Relaxed point defects in Fe3ZnSb8 (P2/m)

Each is one defect in a periodic cell, named by the atoms that it adds and removes. Nearby atoms may have rearranged, and its site needn't be the most stable one. Unless it was free, the lattice is the bulk crystal's, which may come from another functional.

One Fe vacancy (Fe17Sb48Zn6, net moment 4.2 μB), relaxed in r2SCAN:
71
Lattice="0.1436 0 -13.2267 -11.4289 0 -13.2861 5.9299 10.3238 -13.197" pbc="T T T"
Sb -4.195 10.316 -37.365
Sb -3.485 8.61 -34.129
Zn -5.456 6.864 -33.078
Sb -1.58 8.722 -32.021
Sb -4.307 6.939 -30.556
Fe -8.4 5.054 -29.731
Fe -2.614 8.711 -29.702
Sb -6.672 6.851 -28.856
Sb -9.605 1.721 -27.394
Sb -3.75 5.169 -27.413
Sb -3.745 8.63 -27.388
Sb 2.037 8.596 -27.383
Fe -5.5 6.886 -26.488
Fe 6.045 10.311 -26.414
Sb -7.25 5.158 -25.578
Sb -1.464 8.607 -25.549
Sb -4.305 3.449 -24.135
Sb -4.325 6.89 -24.128
Sb 1.461 6.875 -24.098
Sb 1.481 10.316 -24.106
Fe -8.377 1.721 -23.303
Fe -8.369 5.154 -23.258
Fe -2.591 5.178 -23.217
Fe -2.583 8.611 -23.228
Fe 3.195 8.587 -23.188
Sb -6.664 3.432 -22.437
Sb -6.667 6.873 -22.402
Sb -0.881 6.892 -22.372
Sb 4.898 10.311 -22.343
Sb -9.393 1.721 -20.971
Sb -3.621 5.191 -20.902
Sb 2.158 5.155 -20.872
Sb 2.165 8.574 -20.872
Zn -11.346 0.001 -19.901
Zn -5.524 3.401 -19.915
Zn 0.187 6.901 -19.822
Sb -7.509 1.721 -18.887
Sb -7.51 5.043 -18.824
Sb -1.709 5.149 -18.797
Sb 4.077 8.616 -18.767
Sb -4.468 0.007 -17.34
Sb -10.229 0.163 -17.34
Sb 1.343 3.278 -17.28
Sb -4.468 3.434 -17.34
Sb 1.336 6.826 -17.299
Fe -2.765 1.721 -16.494
Fe -2.766 5.17 -16.496
Fe 3.02 8.595 -16.466
Sb -6.788 0.133 -15.602
Sb -6.788 3.308 -15.602
Sb -1.029 3.438 -15.59
Sb -1.029 6.914 -15.599
Sb -3.872 1.721 -14.175
Sb 1.898 5.135 -14.132
Fe -5.626 0.002 -13.255
Fe -5.626 3.44 -13.255
Fe 0.115 3.455 -13.217
Fe 0.142 6.879 -13.232
Sb -7.381 1.721 -12.365
Sb -1.614 1.721 -12.316
Sb -1.633 5.179 -12.312
Sb 4.153 8.586 -12.282
Sb 1.304 3.449 -10.882
Fe -2.72 1.721 -10.002
Sb -6.807 0.009 -9.21
Sb -1.032 3.454 -9.146
Sb -3.732 1.721 -7.691
Zn -5.667 0.04 -6.689
Zn 0.083 3.44 -6.615
Sb -1.855 1.721 -5.574
Sb -1.172 0.003 -2.363

One Zn vacancy (Fe18Sb48Zn5, net moment 5.1 μB), relaxed in r2SCAN:
71
Lattice="0.1436 0 -13.2267 -11.4289 0 -13.2861 5.9299 10.3238 -13.197" pbc="T T T"
Sb -3.565 8.835 -34.132
Zn -5.427 7.035 -33.096
Sb -4.316 6.882 -30.573
Fe -2.62 8.61 -29.713
Sb -6.662 6.882 -28.851
Sb -9.528 1.723 -27.434
Sb -3.736 5.165 -27.405
Sb -3.742 8.601 -27.404
Sb 2.045 8.597 -27.366
Fe -5.499 3.451 -26.483
Fe -5.499 6.879 -26.483
Sb -7.262 5.165 -25.561
Sb -1.47 8.597 -25.541
Sb -10.114 0 -24.177
Sb -4.339 3.444 -24.11
Sb -4.336 6.882 -24.115
Sb 1.447 6.88 -24.08
Fe -8.387 1.711 -23.258
Fe -8.388 5.156 -23.237
Fe -2.601 5.168 -23.207
Fe -2.601 8.613 -23.228
Fe 3.194 8.61 -23.193
Sb -6.696 3.428 -22.393
Sb -6.682 6.882 -22.393
Sb -0.909 6.896 -22.363
Sb -9.495 1.489 -20.935
Sb -3.6 1.726 -20.887
Sb -3.652 5.138 -20.884
Sb 2.135 5.186 -20.854
Sb 2.187 8.598 -20.858
Zn -5.571 3.404 -19.87
Zn 0.215 6.92 -19.84
Sb -7.542 1.726 -18.852
Sb -7.49 5.138 -18.855
Sb -1.704 5.186 -18.826
Sb -1.756 8.598 -18.822
Sb 4.14 8.835 -18.774
Sb -10.261 0 -17.397
Sb -4.465 0 -17.332
Sb -4.446 3.428 -17.346
Sb 1.327 3.442 -17.316
Sb 1.34 6.896 -17.317
Fe -8.55 1.714 -16.516
Fe -2.755 1.711 -16.482
Fe -2.754 5.156 -16.503
Fe 3.032 5.168 -16.473
Fe 3.032 8.613 -16.452
Sb -6.813 0 -15.618
Sb -6.803 3.444 -15.629
Sb -1.02 3.441 -15.594
Sb -1.016 6.88 -15.6
Sb -3.885 1.727 -14.169
Sb 1.907 5.159 -14.148
Fe -5.643 0 -13.256
Fe 0.144 3.444 -13.227
Fe 0.144 6.873 -13.227
Sb -7.4 1.727 -12.344
Sb -1.613 1.723 -12.306
Sb -1.62 5.159 -12.305
Sb 4.173 8.601 -12.276
Sb -4.472 0 -10.895
Sb 1.307 3.441 -10.859
Fe -2.736 1.714 -9.996
Sb -6.82 0 -9.181
Sb -1.024 0 -9.116
Sb -1.04 3.442 -9.137
Zn -5.714 0 -6.643
Zn 0.072 3.289 -6.613
Sb -1.79 1.489 -5.577
Sb -1.171 0 -2.336
Fe 0 0 0

One Sb vacancy (Fe18Sb47Zn6, net moment 6.1 μB), relaxed in r2SCAN:
71
Lattice="0.1436 0 -13.2267 -11.4289 0 -13.2861 5.9299 10.3238 -13.197" pbc="T T T"
Sb -4.22 10.315 -37.352
Sb -3.531 8.67 -34.106
Sb -7.356 5.222 -32.069
Sb -1.604 8.78 -32.037
Sb -4.319 6.888 -30.561
Sb -4.354 10.292 -30.549
Fe -2.625 8.615 -29.703
Sb -6.663 6.887 -28.835
Sb -0.855 10.311 -28.839
Sb -9.569 1.723 -27.445
Sb -3.729 5.175 -27.401
Sb -3.733 8.61 -27.386
Sb 2.055 8.594 -27.362
Fe -5.495 6.889 -26.469
Fe 0.31 10.318 -26.474
Fe 0.285 6.885 -26.439
Sb -7.252 5.162 -25.564
Sb -1.468 8.616 -25.522
Sb -4.333 3.434 -24.127
Sb -4.309 6.88 -24.104
Sb 1.451 6.892 -24.064
Fe -8.345 1.72 -23.374
Fe -8.381 5.14 -23.238
Fe -2.578 5.137 -23.214
Fe 3.2 8.61 -23.171
Fe -2.605 8.652 -23.188
Sb -6.683 3.436 -22.368
Sb -6.667 6.877 -22.407
Sb -0.92 6.893 -22.351
Sb -3.577 1.852 -20.908
Sb -3.647 5.01 -20.898
Sb 2.147 5.209 -20.863
Sb 2.13 8.563 -20.861
Zn -5.489 0.144 -19.871
Zn -5.482 6.838 -19.898
Zn -5.768 3.229 -19.761
Zn 0.235 3.565 -19.848
Zn 0.124 6.924 -19.801
Zn 5.927 10.218 -19.775
Sb -7.918 1.562 -19.132
Sb -1.743 5.138 -18.8
Sb 4.041 8.525 -18.765
Sb -4.438 0.009 -17.356
Sb -4.47 3.433 -17.347
Sb 1.348 3.475 -17.345
Sb 1.287 6.892 -17.29
Fe -8.531 1.712 -16.565
Fe -2.744 1.733 -16.5
Fe -2.773 5.173 -16.491
Fe 3.027 5.184 -16.464
Fe 3.008 8.584 -16.448
Sb -6.802 3.463 -15.642
Sb -1.022 3.461 -15.597
Sb -1.041 6.889 -15.574
Sb 4.731 10.313 -15.537
Sb -3.869 1.726 -14.184
Sb 1.906 5.167 -14.141
Fe -5.624 3.456 -13.283
Fe 0.142 3.454 -13.241
Fe 5.926 10.317 -13.199
Sb -7.354 1.722 -12.461
Sb -1.605 1.727 -12.319
Sb -1.613 5.162 -12.308
Sb 4.172 8.606 -12.268
Sb -4.462 0.012 -10.897
Sb 1.303 3.462 -10.893
Fe -2.718 1.733 -10.009
Sb -6.803 0.017 -9.154
Sb -1.024 0.029 -9.117
Sb -0.979 3.415 -9.141
Sb -1.789 1.77 -5.587
